Relaxed point defects in Ga3NO3 (Imm2)

Each is one defect in a periodic cell, named by the atoms that it adds and removes. Nearby atoms may have rearranged, and its site needn't be the most stable one. Unless it was free, the lattice is the bulk crystal's, which may come from another functional.

One interstitial N atom (Ga36N13O36, charge -3), loosely relaxed in r2SCAN:
85
Lattice="5.8538 0 8.2933 5.8538 0 -8.2933 2.9269 8.8673 4.1467" pbc="T T T"
Ga 7.27 3.005 -6.226
N 5.875 1.597 -6.125
Ga 5.867 1.478 -4.224
Ga 5.895 4.417 -4.2
O 4.445 0.005 -4.143
O 7.277 0.001 -4.132
O 7.266 2.944 -4.106
O 7.218 5.916 -4.068
Ga 8.828 2.937 -2.974
Ga 8.793 8.852 -3.024
O 5.855 1.348 -2.2
O 5.872 4.458 -2.197
Ga 7.399 5.899 -2.07
Ga 10.179 5.911 -2.073
N 8.794 4.523 -1.959
N 2.828 1.328 -1.943
N 8.881 1.341 -1.935
N 8.787 7.269 -1.936
Ga 5.843 2.92 -1.105
O 4.393 0.012 -0.084
O 7.323 0.012 -0.071
O 4.38 5.81 -0.119
Ga 2.952 1.484 -0.016
Ga 8.76 1.473 -0.011
O 4.321 2.945 0.008
O 10.195 2.943 0.035
O 7.386 2.962 0.007
Ga 8.804 4.452 -0.046
O 7.387 5.904 0.03
O 10.19 5.905 0.039
Ga 8.786 7.38 -0.05
O 2.021 0.022 0.825
O 9.689 0.02 0.856
Ga 5.85 0.032 1.112
Ga 5.797 5.942 1.129
Ga 11.765 5.917 1.159
Ga 7.216 3.027 2.043
O 2.913 4.424 1.967
O 8.793 4.398 1.952
O 8.787 7.514 1.951
Ga 7.169 8.866 2.013
Ga 10.396 8.864 2.026
N 5.838 1.629 2.094
O 2.997 1.812 2.077
O 8.713 1.83 2.068
Ga 10.339 2.963 2.064
Ga 4.441 3.069 2.059
N 11.707 4.339 2.181
N 5.852 4.379 2.155
N 5.8 7.491 2.206
N 11.769 7.486 2.219
Ga 2.83 0.024 2.803
Ga 8.888 0.016 2.791
Ga 8.784 5.942 3.043
Ga 2.924 6.423 3.17
O 4.408 0.032 4.041
O 7.313 0.036 4.013
Ga 5.85 1.499 3.993
O 4.458 3.01 4.118
O 7.241 3.024 4.105
Ga 5.823 4.451 4.083
Ga 5.891 7.409 4.149
O 10.313 2.948 4.177
O 4.495 5.939 4.22
O 7.256 5.907 4.159
O 10.311 5.886 4.161
Ga 11.684 7.396 4.16
Ga 8.733 2.901 5.299
O 5.864 1.508 5.916
O 5.837 4.487 6.101
Ga 7.391 5.822 6.191
Ga 10.161 5.806 6.18
O 5.938 7.094 6.223
O 11.631 7.068 6.22
N 8.782 7.241 6.152
N 8.769 4.473 6.319
Ga 5.865 2.916 7.17
Ga 8.795 7.471 7.979
O 7.322 5.818 8.192
O 7.371 2.927 8.325
Ga 8.767 4.49 8.286
O 8.806 7.305 9.746
Ga 7.379 8.8 10.328
Ga 10.178 8.794 10.338
N 8.768 8.404 11.744

One interstitial N atom (Ga36N13O36, charge +2, atomic moments summing to 0.8 μB), loosely relaxed in r2SCAN:
85
Lattice="5.8538 0 8.2933 5.8538 0 -8.2933 2.9269 8.8673 4.1467" pbc="T T T"
N 5.264 0.767 -6.366
N 5.987 1.589 -5.911
O 4.506 0.057 -4.05
O 7.204 0.054 -4.106
O 7.246 2.977 -4.144
O 7.27 5.919 -4.125
Ga 5.861 1.587 -3.905
Ga 8.764 8.283 -3.463
Ga 8.804 2.941 -2.979
O 5.85 4.541 -2.161
Ga 1.573 0.003 -2.149
Ga 10.193 5.842 -2.061
Ga 7.384 5.872 -2.067
N 2.93 1.386 -1.968
O 5.854 1.399 -2.03
N 8.765 1.366 -1.985
N 8.777 4.504 -1.968
N 8.806 7.214 -1.981
Ga 5.849 3.006 -1.004
Ga 2.925 1.478 -0.052
Ga 8.783 1.481 -0.069
Ga 8.753 4.462 -0.056
O 4.3 0.003 0.024
O 7.401 0.004 0.017
O 4.325 5.911 -0.01
O 7.386 5.942 -0.011
O 10.152 5.903 0.002
Ga 8.776 7.411 -0.05
O 10.189 2.931 0.117
O 4.299 2.962 0.068
O 7.403 2.977 0.069
Ga 11.699 5.882 1.126
Ga 5.852 0 1.171
Ga 5.853 5.916 1.159
O 2.874 1.596 1.992
O 8.81 1.665 1.993
O 2.951 4.338 1.966
O 8.721 4.42 1.992
O 8.773 7.535 1.997
Ga 13.044 8.837 1.977
Ga 4.485 2.947 2.064
Ga 7.197 2.961 2.061
Ga 1.499 3.073 2.087
Ga 10.148 3.175 2.132
N 11.667 7.443 2.128
Ga 10.324 8.846 2.087
Ga 7.22 8.856 2.099
N 5.847 1.574 2.17
N 5.838 4.344 2.173
N 11.705 4.279 2.183
N 5.857 7.482 2.167
Ga 2.955 5.889 3.017
Ga 8.847 0.022 3.051
Ga 8.75 5.981 3.093
O 13.057 8.775 3.976
Ga 5.862 1.483 4.088
O 4.456 2.956 4.137
O 7.248 2.959 4.137
O 10.311 2.959 4.137
Ga 5.853 4.419 4.094
Ga 11.723 4.461 4.117
Ga 5.881 7.379 4.085
Ga 11.656 7.373 4.056
O 4.477 8.839 4.094
O 7.274 0.004 4.157
O 4.442 5.928 4.196
O 7.231 5.911 4.205
O 10.312 5.897 4.183
Ga 8.745 2.96 5.327
O 5.851 1.357 6.113
O 5.855 4.516 6.137
O 5.837 7.268 6.134
O 11.744 7.296 6.11
Ga 7.4 5.912 6.21
Ga 10.161 5.926 6.209
N 8.783 4.536 6.311
N 8.781 7.284 6.306
Ga 5.848 2.923 7.221
Ga 5.832 8.853 7.205
Ga 8.792 4.443 8.215
Ga 8.8 7.384 8.219
O 7.394 5.89 8.298
O 7.384 8.857 8.309
O 7.366 2.931 8.382
O 8.786 7.494 10.269

One interstitial N atom (Ga36N13O36, charge -2, atomic moments summing to 0.8 μB), loosely relaxed in r2SCAN:
85
Lattice="5.8538 0 8.2933 5.8538 0 -8.2933 2.9269 8.8673 4.1467" pbc="T T T"
N 5.865 1.581 -6.151
Ga 7.25 2.97 -6.246
Ga 5.863 1.485 -4.234
O 4.458 0.014 -4.126
O 7.253 0.006 -4.105
O 7.247 2.943 -4.14
O 7.207 5.902 -4.078
Ga 8.79 8.849 -3.069
Ga 8.783 2.973 -2.979
O 5.844 1.374 -2.183
O 5.882 4.487 -2.229
Ga 4.297 0.027 -2.099
Ga 10.164 0.052 -2.08
Ga 7.39 5.919 -2.079
Ga 10.16 5.939 -2.087
N 2.876 1.356 -1.974
N 8.777 1.389 -1.953
N 8.78 4.544 -1.962
N 8.777 7.299 -1.983
Ga 5.831 2.966 -1.095
O 4.529 5.657 -0.22
Ga 8.771 7.395 -0.067
O 4.385 0.021 -0.023
O 7.331 0.022 -0.018
Ga 2.953 1.492 -0.049
Ga 8.726 1.507 -0.026
O 4.319 2.91 0.036
O 7.363 2.974 0.043
O 10.158 2.988 0.05
Ga 8.778 4.471 -0.041
O 7.4 5.931 0.006
O 10.177 5.931 0.007
O 1.8 0.056 0.37
O 9.905 0.08 0.398
Ga 5.789 5.939 1.149
Ga 5.85 0.033 1.173
Ga 11.72 5.924 1.166
O 2.898 4.282 1.981
O 8.771 4.37 1.974
O 8.797 7.512 1.964
O 2.979 1.634 2.071
O 8.722 1.687 2.058
Ga 10.329 2.948 2.054
Ga 4.439 2.994 2.095
Ga 7.211 3.004 2.076
Ga 4.435 8.801 2.074
Ga 10.325 8.866 2.063
N 5.842 1.603 2.196
N 11.692 4.34 2.167
N 5.832 4.367 2.168
N 5.904 7.502 2.194
N 11.719 7.5 2.191
Ga 2.919 0.015 3.037
Ga 8.785 0.021 3.019
Ga 8.773 5.939 3.055
Ga 2.918 6.141 3.111
Ga 5.881 1.548 4.112
O 10.307 2.948 4.144
O 4.437 3.014 4.14
O 7.252 3.032 4.121
Ga 11.725 4.425 4.076
Ga 5.821 4.476 4.082
Ga 5.894 7.436 4.124
Ga 11.704 7.423 4.122
O 4.468 0.001 4.22
O 7.253 0.028 4.173
O 4.492 5.944 4.221
O 7.254 5.937 4.188
O 10.307 5.922 4.176
Ga 8.755 2.937 5.307
O 5.834 1.615 6.031
O 5.835 4.593 6.12
Ga 7.393 5.885 6.207
Ga 10.165 5.86 6.176
O 11.671 7.244 6.168
O 5.907 7.261 6.192
N 8.759 4.506 6.309
N 8.79 7.277 6.269
Ga 5.855 3.033 7.212
Ga 8.738 7.432 8.123
O 7.334 5.87 8.223
O 7.385 2.965 8.33
Ga 8.806 4.469 8.265
O 9.246 6.807 9.752
N 8.715 8.163 11.311

One interstitial Ga atom (Ga37N12O36, charge +3), loosely relaxed in r2SCAN:
85
Lattice="5.8538 0 8.2933 5.8538 0 -8.2933 2.9269 8.8673 4.1467" pbc="T T T"
Ga 7.271 3.063 -6.257
N 6.01 1.461 -6.13
O 7.247 2.942 -4.184
Ga 5.871 4.408 -4.191
O 4.478 0.007 -4.091
Ga 5.828 1.504 -4.128
O 7.238 5.917 -4.099
Ga 8.571 8.803 -3.126
Ga 8.783 2.922 -3.012
O 5.896 4.519 -2.179
Ga 10.144 0 -2.087
O 5.851 1.368 -2.137
Ga 7.401 5.884 -2.09
Ga 10.123 5.871 -2.098
Ga 1.578 0.046 -2.02
N 8.767 1.368 -1.986
N 8.782 4.506 -1.99
N 8.77 7.319 -1.986
N 2.966 1.367 -1.945
Ga 5.89 2.952 -1.075
Ga 2.996 1.527 -0.065
Ga 8.731 1.482 -0.082
Ga 8.79 4.419 -0.065
Ga 3.016 4.408 -0.025
O 4.405 5.869 -0.014
O 7.401 5.903 -0.012
O 10.159 5.909 -0.038
Ga 8.748 7.366 -0.03
O 1.529 0.026 0.095
O 10.201 2.929 0.056
O 4.38 2.96 0.072
O 7.406 2.954 0.06
O 10.107 8.85 0.058
Ga 5.872 0.018 1.146
Ga 5.932 5.889 1.202
Ga 11.628 5.876 1.19
O 2.927 1.687 1.91
O 8.863 1.578 1.965
Ga 10.34 2.927 2.044
O 8.796 4.318 1.972
O 2.944 4.391 1.958
O 8.776 7.482 1.991
Ga 10.328 8.86 2.035
Ga 4.521 2.912 2.077
Ga 7.268 2.958 2.071
N 11.696 7.468 2.141
Ga 7.254 8.847 2.078
N 5.917 1.552 2.206
N 5.874 4.315 2.181
N 11.68 4.306 2.18
N 5.855 7.485 2.177
Ga 1.768 0.284 2.405
Ga 8.852 0.007 3.046
Ga 8.798 5.895 3.034
Ga 2.938 5.911 3.103
Ga 5.921 1.511 4.131
O 4.485 2.945 4.148
O 10.332 2.92 4.101
Ga 5.811 4.413 4.073
Ga 5.872 7.388 4.072
Ga 11.652 7.361 4.055
O 10.296 8.838 4.143
O 12.997 8.845 4.085
O 7.367 0.035 4.209
O 7.283 2.98 4.178
O 4.486 5.923 4.22
O 7.26 5.908 4.193
O 10.291 5.897 4.22
O 7.238 8.845 4.184
O 4.67 0.006 4.33
Ga 8.84 2.878 5.283
Ga 7.565 5.559 6.035
O 5.895 4.571 6.123
O 11.668 7.269 6.132
O 5.639 7.488 6.135
O 5.898 1.372 6.173
Ga 10.249 5.872 6.219
N 8.961 4.436 6.347
N 8.649 7.277 6.406
Ga 5.866 2.956 7.224
Ga 6.964 7.665 7.336
O 7.282 5.987 8.24
O 7.412 3.031 8.321
Ga 9.168 7.383 8.404
O 8.846 7.492 10.337

One interstitial Ga atom (Ga37N12O36, charge +1), loosely relaxed in r2SCAN:
85
Lattice="5.8538 0 8.2933 5.8538 0 -8.2933 2.9269 8.8673 4.1467" pbc="T T T"
Ga 7.249 3.163 -6.303
N 6.07 1.479 -6.064
Ga 5.753 1.518 -4.069
O 7.24 2.951 -4.144
O 7.244 5.905 -4.076
O 7.016 0.039 -3.925
Ga 8.8 2.925 -2.999
Ga 8.728 8.794 -3.039
O 5.875 4.549 -2.166
O 5.826 1.393 -2.071
Ga 10.152 5.826 -2.103
Ga 7.412 5.88 -2.068
N 2.945 1.364 -1.957
N 8.807 1.361 -1.977
N 8.783 4.486 -1.956
N 8.795 7.269 -1.959
Ga 5.894 2.989 -1.062
Ga 2.951 1.53 -0.073
Ga 8.804 1.477 -0.07
O 4.364 3.016 0.012
Ga 8.814 4.42 -0.036
O 4.376 5.921 -0.044
O 7.401 5.894 0.007
O 10.176 5.898 0
Ga 8.755 7.368 -0.021
O 7.425 2.936 0.062
O 10.212 2.902 0.088
O 7.351 8.865 0.071
Ga 5.94 0.032 1.088
Ga 11.716 5.92 1.135
Ga 5.888 5.896 1.179
O 2.902 1.994 1.816
O 2.931 4.473 1.937
O 8.863 1.562 1.985
Ga 4.517 2.974 2.033
O 8.811 4.284 1.973
O 8.774 7.47 2.032
Ga 7.265 2.936 2.067
Ga 10.351 2.924 2.068
Ga 7.247 8.839 2.108
Ga 13.111 8.845 2.075
Ga 4.499 8.858 2.099
Ga 10.348 8.856 2.081
N 5.877 1.547 2.175
N 5.882 4.31 2.157
N 11.658 4.348 2.189
N 5.868 7.467 2.189
N 11.726 7.469 2.172
Ga 1.963 0.552 2.713
Ga 8.811 5.867 3.042
Ga 2.929 5.924 3.099
Ga 5.912 1.452 4.115
O 4.469 2.891 4.119
O 7.284 2.902 4.13
O 10.31 2.946 4.126
Ga 5.836 4.36 4.075
Ga 11.723 4.429 4.118
O 7.298 5.791 4.124
Ga 5.861 7.291 4.071
Ga 11.723 7.363 4.079
O 13.093 8.846 4.147
O 10.363 8.854 4.139
O 4.446 5.823 4.172
O 10.317 5.916 4.218
O 4.512 8.846 4.233
O 7.232 8.851 4.212
Ga 8.786 2.92 5.31
O 5.905 6.835 5.963
O 5.858 4.36 6.078
Ga 7.409 5.674 6.118
O 11.666 7.275 6.128
O 5.899 1.319 6.172
Ga 10.175 5.93 6.204
N 8.865 4.511 6.305
N 8.597 7.356 6.36
Ga 6.848 8.272 6.859
Ga 5.85 2.883 7.206
Ga 11.723 8.853 7.221
Ga 8.81 4.449 8.231
O 7.369 3.027 8.279
O 7.406 5.92 8.269
Ga 8.916 7.324 8.36
O 10.244 8.835 8.358
O 7.644 8.791 8.502
O 8.845 7.485 10.365

One interstitial Ga atom (Ga37N12O36, charge +2, atomic moments summing to 0.9 μB), loosely relaxed in r2SCAN:
85
Lattice="5.8538 0 8.2933 5.8538 0 -8.2933 2.9269 8.8673 4.1467" pbc="T T T"
Ga 7.251 3.019 -6.24
N 5.987 1.462 -6.093
Ga 7.59 0.023 -5.772
O 7.233 2.94 -4.153
Ga 5.87 4.413 -4.185
Ga 5.79 1.498 -4.112
O 7.269 5.915 -4.071
Ga 8.619 8.841 -3.12
Ga 8.792 2.937 -3.016
O 5.871 4.536 -2.166
O 5.835 1.367 -2.098
Ga 10.182 5.823 -2.09
Ga 7.416 5.899 -2.072
N 8.799 1.373 -2.004
N 8.773 4.514 -1.965
N 2.945 1.364 -1.949
N 8.91 7.364 -1.946
Ga 5.864 2.967 -1.073
Ga 2.948 1.525 -0.064
Ga 8.795 1.503 -0.103
O 4.346 2.992 0.044
Ga 8.797 4.416 -0.038
O 4.364 5.913 -0.018
O 7.388 5.899 -0.014
O 10.163 5.889 -0.006
Ga 8.726 7.334 0.032
O 7.393 2.92 0.07
O 10.197 2.913 0.078
O 7.36 8.849 0.07
O 9.978 8.852 0.169
Ga 11.72 5.892 1.129
Ga 5.878 5.89 1.183
O 2.931 1.737 1.896
O 8.798 1.564 1.979
O 8.795 4.294 1.98
O 2.942 4.365 1.982
O 8.766 7.465 2.048
Ga 10.365 8.848 2.033
Ga 13.088 8.849 2.041
Ga 7.253 2.919 2.07
Ga 10.337 2.931 2.074
Ga 4.477 2.997 2.063
N 11.726 7.456 2.141
Ga 7.245 8.849 2.087
Ga 4.504 8.851 2.087
N 5.753 1.46 2.202
N 5.893 4.294 2.17
N 11.694 4.317 2.181
N 5.872 7.468 2.198
Ga 2.947 5.901 3.089
Ga 8.795 5.863 3.073
Ga 11.72 7.328 4.042
O 4.501 2.922 4.143
O 7.288 2.914 4.129
O 10.312 2.932 4.13
Ga 5.87 4.39 4.095
Ga 5.876 7.309 4.083
O 10.406 8.849 4.086
O 13.039 8.848 4.091
Ga 5.949 1.491 4.182
O 4.471 5.846 4.191
O 7.275 5.838 4.187
O 10.321 5.909 4.22
O 4.503 8.85 4.284
O 7.248 8.85 4.259
Ga 8.97 8.856 5.166
Ga 8.802 2.939 5.326
O 5.876 7.094 6.043
O 5.872 4.464 6.13
O 11.721 7.269 6.125
O 5.908 1.346 6.201
Ga 7.41 5.822 6.202
Ga 10.187 5.91 6.22
N 8.827 4.535 6.314
N 8.678 7.374 6.349
Ga 7.089 8.804 6.689
Ga 5.871 2.927 7.235
Ga 11.722 8.85 7.227
Ga 8.797 4.438 8.239
O 7.395 2.987 8.334
O 7.43 5.907 8.287
Ga 8.883 7.335 8.336
O 10.237 8.848 8.366
O 7.624 8.844 8.475
O 8.838 7.484 10.351

O in place of one N atom (Ga36N11O37, charge +1), loosely relaxed in r2SCAN:
84
Lattice="5.8538 0 8.2933 5.8538 0 -8.2933 2.9269 8.8673 4.1467" pbc="T T T"
Ga 7.285 3 -6.232
O 5.855 1.549 -6.132
O 7.232 2.916 -4.186
O 4.484 0.03 -4.13
O 7.224 0.027 -4.127
Ga 5.855 1.486 -4.141
O 7.247 5.903 -4.114
Ga 8.786 2.948 -2.991
Ga 8.784 8.806 -3.033
O 5.853 4.528 -2.183
Ga 1.546 0.004 -2.103
Ga 4.3 0 -2.088
O 5.854 1.371 -2.145
Ga 7.395 5.909 -2.092
Ga 10.163 5.907 -2.095
N 2.927 1.38 -1.983
N 8.778 1.374 -1.981
N 8.777 4.53 -1.986
N 8.78 7.295 -1.968
Ga 5.854 2.961 -1.072
Ga 2.934 1.475 -0.065
Ga 8.779 1.473 -0.062
Ga 8.777 4.442 -0.064
O 1.527 0.018 0.005
O 4.314 0.005 0.003
O 10.182 0.011 0.004
O 4.315 2.956 0.046
O 7.395 2.956 0.044
O 4.323 5.91 -0.01
O 7.387 5.916 -0.008
O 10.173 5.907 -0.002
Ga 8.779 7.375 -0.049
O 10.19 2.941 0.064
Ga 5.852 5.915 1.16
Ga 11.712 5.895 1.156
O 2.882 1.595 1.983
O 8.829 1.595 1.981
O 2.935 4.338 1.977
O 8.773 4.341 1.977
O 8.779 7.508 1.975
Ga 13.084 8.864 2.04
Ga 4.479 2.96 2.055
Ga 7.222 2.962 2.051
Ga 10.276 3.003 2.064
Ga 10.329 8.86 2.061
N 5.853 1.576 2.164
N 5.851 4.34 2.168
N 11.709 4.289 2.165
N 5.851 7.494 2.167
N 11.708 7.477 2.166
Ga 2.937 5.923 3.059
Ga 8.773 5.926 3.065
Ga 5.856 1.486 4.085
O 10.332 2.914 4.102
O 4.457 2.955 4.136
O 7.253 2.955 4.132
Ga 5.855 4.428 4.087
Ga 11.711 4.429 4.09
Ga 5.86 7.398 4.088
Ga 11.705 7.393 4.088
O 10.324 8.866 4.15
O 7.25 0 4.178
O 4.463 5.921 4.189
O 7.244 5.915 4.187
O 10.318 5.898 4.176
Ga 8.78 2.948 5.297
Ga 8.781 8.863 5.308
O 5.852 1.37 6.119
O 5.854 4.538 6.123
O 5.849 7.282 6.125
O 11.711 7.277 6.119
Ga 7.401 5.907 6.198
Ga 10.155 5.909 6.195
N 8.783 4.522 6.305
N 8.779 7.285 6.311
Ga 5.858 2.954 7.201
Ga 5.857 8.863 7.206
Ga 11.707 8.862 7.205
Ga 8.791 4.443 8.225
Ga 8.784 7.378 8.231
O 7.39 5.898 8.292
O 7.387 8.865 8.327
O 7.375 2.94 8.359
O 8.781 7.504 10.269

O in place of one Ga atom (Ga35N12O37, charge +1), loosely relaxed in r2SCAN:
84
Lattice="5.8538 0 8.2933 5.8538 0 -8.2933 2.9269 8.8673 4.1467" pbc="T T T"
Ga 7.214 2.972 -6.242
N 5.831 1.61 -6.115
Ga 5.869 1.469 -4.152
O 7.223 2.987 -4.176
O 7.171 5.987 -4.158
Ga 8.707 2.928 -3.035
Ga 8.811 8.865 -2.93
O 5.791 1.476 -2.208
O 5.83 4.568 -2.18
Ga 7.362 5.902 -2.069
Ga 10.138 5.892 -2.096
N 8.763 1.138 -2.035
N 2.969 1.373 -1.964
N 8.747 4.478 -1.994
N 8.756 7.254 -1.969
Ga 5.812 2.951 -1.109
O 10.147 8.866 -0.208
Ga 8.727 4.414 -0.059
Ga 8.688 1.408 0.042
Ga 2.94 1.469 -0.049
O 7.372 2.905 0.025
O 10.099 2.876 -0.01
O 4.298 5.913 0.031
O 7.36 5.863 -0.024
O 10.149 5.878 -0.03
Ga 8.795 7.395 -0.006
O 4.305 2.977 0.059
O 7.394 8.866 0.052
Ga 11.632 5.935 1.112
Ga 5.862 5.912 1.166
O 8.715 7.386 1.937
O 10.918 8.865 1.857
O 2.939 1.604 1.965
O 8.772 1.598 2.045
O 2.908 4.322 2.003
O 8.757 4.294 1.967
Ga 4.56 8.866 2.05
Ga 7.225 2.948 2.086
Ga 4.454 2.953 2.061
Ga 10.288 2.961 2.077
N 11.688 7.725 2.114
Ga 7.389 8.866 2.11
N 5.832 1.581 2.198
N 5.839 4.328 2.191
N 11.674 4.385 2.154
N 5.894 7.491 2.182
Ga 8.738 5.912 3.037
Ga 2.918 5.885 3.096
Ga 5.846 1.481 4.111
O 10.287 2.999 4.124
Ga 5.846 4.417 4.117
Ga 11.654 4.448 4.089
Ga 5.867 7.394 4.098
O 4.431 2.92 4.187
O 7.225 2.95 4.177
O 4.452 5.896 4.198
O 7.232 5.886 4.206
O 10.298 5.958 4.171
Ga 11.613 7.454 4.188
O 4.465 8.866 4.158
O 7.264 8.865 4.17
O 13.097 8.866 4.172
O 10.377 8.866 4.367
Ga 8.788 2.952 5.313
Ga 8.782 8.865 5.337
O 5.835 4.541 6.15
O 5.864 7.259 6.112
O 5.883 1.388 6.162
Ga 7.379 5.91 6.209
Ga 10.15 5.915 6.232
O 11.698 7.264 6.192
N 8.765 4.536 6.339
N 8.757 7.283 6.345
Ga 5.845 2.979 7.242
Ga 5.895 8.866 7.161
Ga 11.714 8.865 7.251
O 7.379 2.967 8.345
Ga 8.773 4.446 8.264
O 7.356 5.943 8.335
Ga 8.773 7.38 8.259
O 7.389 8.864 8.389
O 10.159 8.865 8.362
O 8.809 7.474 10.308
Ga 7.479 8.865 10.497

O in place of one Ga atom (Ga35N12O37, charge -1), loosely relaxed in r2SCAN:
84
Lattice="5.8538 0 8.2933 5.8538 0 -8.2933 2.9269 8.8673 4.1467" pbc="T T T"
Ga 5.885 0.002 -7.066
Ga 7.206 2.982 -6.253
N 5.816 1.637 -6.145
O 7.176 0.001 -4.479
Ga 5.903 1.459 -4.191
O 7.24 2.987 -4.184
O 7.187 5.953 -4.157
O 4.461 0.002 -4.126
Ga 8.723 2.87 -3.008
O 7.965 0.001 -2.246
O 5.772 1.489 -2.239
O 5.829 4.564 -2.193
Ga 1.631 0.001 -2.109
Ga 4.442 0.001 -2.073
Ga 7.369 5.893 -2.097
Ga 10.132 5.888 -2.106
N 8.79 1.189 -1.964
N 2.964 1.375 -1.975
N 8.752 4.465 -2.006
N 8.743 7.234 -1.998
Ga 5.818 2.95 -1.128
Ga 2.943 1.473 -0.063
Ga 8.732 4.425 -0.075
O 1.548 0.001 0.015
O 4.339 0.002 0.012
O 10.203 0.001 0.038
Ga 8.684 1.408 -0.011
O 7.354 2.933 0.024
O 10.114 2.917 -0.011
O 4.311 2.983 0.045
O 4.305 5.916 0.018
O 7.36 5.866 -0.04
O 10.167 5.884 -0.037
Ga 8.829 7.412 -0.044
O 7.453 0.001 0.282
Ga 11.65 6 1.139
Ga 5.848 0.001 1.2
Ga 5.869 5.918 1.162
O 8.699 7.381 1.908
O 2.942 1.613 1.951
O 8.771 1.616 2.023
Ga 10.295 2.977 2.05
O 2.912 4.331 1.988
O 8.755 4.306 1.953
Ga 7.214 2.949 2.055
Ga 4.46 2.959 2.053
N 11.679 4.405 2.14
N 5.826 1.586 2.194
N 5.84 4.335 2.181
N 5.891 7.495 2.172
N 11.716 7.682 2.183
Ga 2.95 0.002 3.027
Ga 8.744 5.92 3.019
Ga 8.788 0.001 3.06
Ga 2.915 5.892 3.088
Ga 5.845 1.483 4.1
O 10.287 3.004 4.106
Ga 5.849 4.417 4.1
Ga 11.659 4.446 4.071
Ga 5.87 7.396 4.084
Ga 11.61 7.461 4.136
O 4.467 0.001 4.222
O 7.242 0.001 4.194
O 4.44 2.934 4.174
O 7.231 2.953 4.164
O 4.454 5.897 4.185
O 7.238 5.887 4.192
O 10.28 5.937 4.171
Ga 8.796 2.952 5.308
O 5.89 1.388 6.149
O 5.838 4.54 6.135
O 5.869 7.257 6.099
Ga 7.387 5.911 6.2
Ga 10.141 5.92 6.201
O 11.697 7.254 6.17
Ga 4.505 0.001 6.327
N 8.767 4.535 6.327
N 8.753 7.284 6.34
Ga 5.842 2.977 7.234
Ga 8.776 4.452 8.247
Ga 8.772 7.386 8.247
O 7.38 2.973 8.332
O 7.367 5.936 8.321
O 8.816 7.481 10.296

O in place of one Ga atom (Ga35N12O37, charge -3), loosely relaxed in r2SCAN:
84
Lattice="5.8538 0 8.2933 5.8538 0 -8.2933 2.9269 8.8673 4.1467" pbc="T T T"
N 5.976 1.544 -6.276
Ga 7.265 3.024 -6.177
O 6.615 0.797 -5.188
O 7.407 3.185 -4.243
Ga 5.855 4.328 -4.164
O 7.241 5.917 -4.05
Ga 8.762 8.816 -3.114
Ga 8.753 2.965 -3
Ga 4.324 0.086 -2.162
Ga 1.543 0.019 -2.097
O 5.845 4.519 -2.132
N 8.747 7.264 -2.056
N 2.899 1.42 -1.979
N 8.743 1.376 -1.991
Ga 7.403 5.856 -2.044
Ga 10.16 5.902 -2.038
O 5.858 1.281 -1.945
N 8.794 4.5 -1.935
Ga 5.872 2.905 -1.081
Ga 8.764 7.732 -0.218
Ga 2.928 1.514 -0.063
Ga 8.771 1.482 -0.057
O 10.26 5.7 -0.057
O 1.541 0.009 -0.037
O 4.276 0.026 0.043
O 10.138 0.011 -0.013
O 4.32 3.011 0.026
Ga 8.815 4.462 -0.002
O 7.405 5.923 -0.017
O 4.315 5.966 -0.01
O 7.222 8.778 0.045
O 7.412 0.007 0.082
O 10.192 2.871 0.112
O 7.405 2.964 0.07
O 10.515 8.184 0.291
Ga 5.883 5.959 1.14
Ga 5.825 0.034 1.161
Ga 11.648 5.939 1.184
O 2.973 1.686 1.926
O 2.947 4.405 1.939
O 8.781 1.583 2.018
Ga 4.489 2.994 2.027
O 8.757 4.336 2.004
O 8.742 7.498 2.032
Ga 13.026 8.857 2.024
Ga 7.242 2.989 2.073
Ga 10.285 8.841 2.076
N 5.864 1.613 2.165
Ga 10.35 2.865 2.233
N 11.676 4.324 2.186
N 5.855 4.376 2.162
N 5.854 7.523 2.176
N 11.745 7.441 2.3
Ga 2.658 0.102 3.052
Ga 2.884 5.926 3.09
Ga 8.785 5.928 3.066
Ga 5.795 1.504 4.091
O 4.462 2.981 4.136
O 7.215 2.97 4.15
O 10.206 3.089 4.135
Ga 5.837 4.447 4.089
Ga 5.865 7.415 4.087
O 7.186 0.028 4.196
O 4.419 0.056 4.169
O 4.441 5.912 4.187
O 7.236 5.913 4.194
O 10.293 5.918 4.224
Ga 11.703 7.376 4.16
Ga 8.768 2.999 5.303
O 5.828 1.39 6.144
O 5.857 4.533 6.114
O 5.819 7.294 6.089
O 11.679 7.265 6.148
Ga 10.134 5.923 6.204
Ga 7.365 5.96 6.214
N 8.744 4.573 6.332
N 8.759 7.323 6.317
Ga 5.829 2.972 7.244
Ga 11.646 8.857 7.214
Ga 8.761 4.49 8.242
Ga 8.72 7.429 8.234
O 7.39 3.01 8.32
O 7.364 5.962 8.304
O 8.769 7.52 10.285
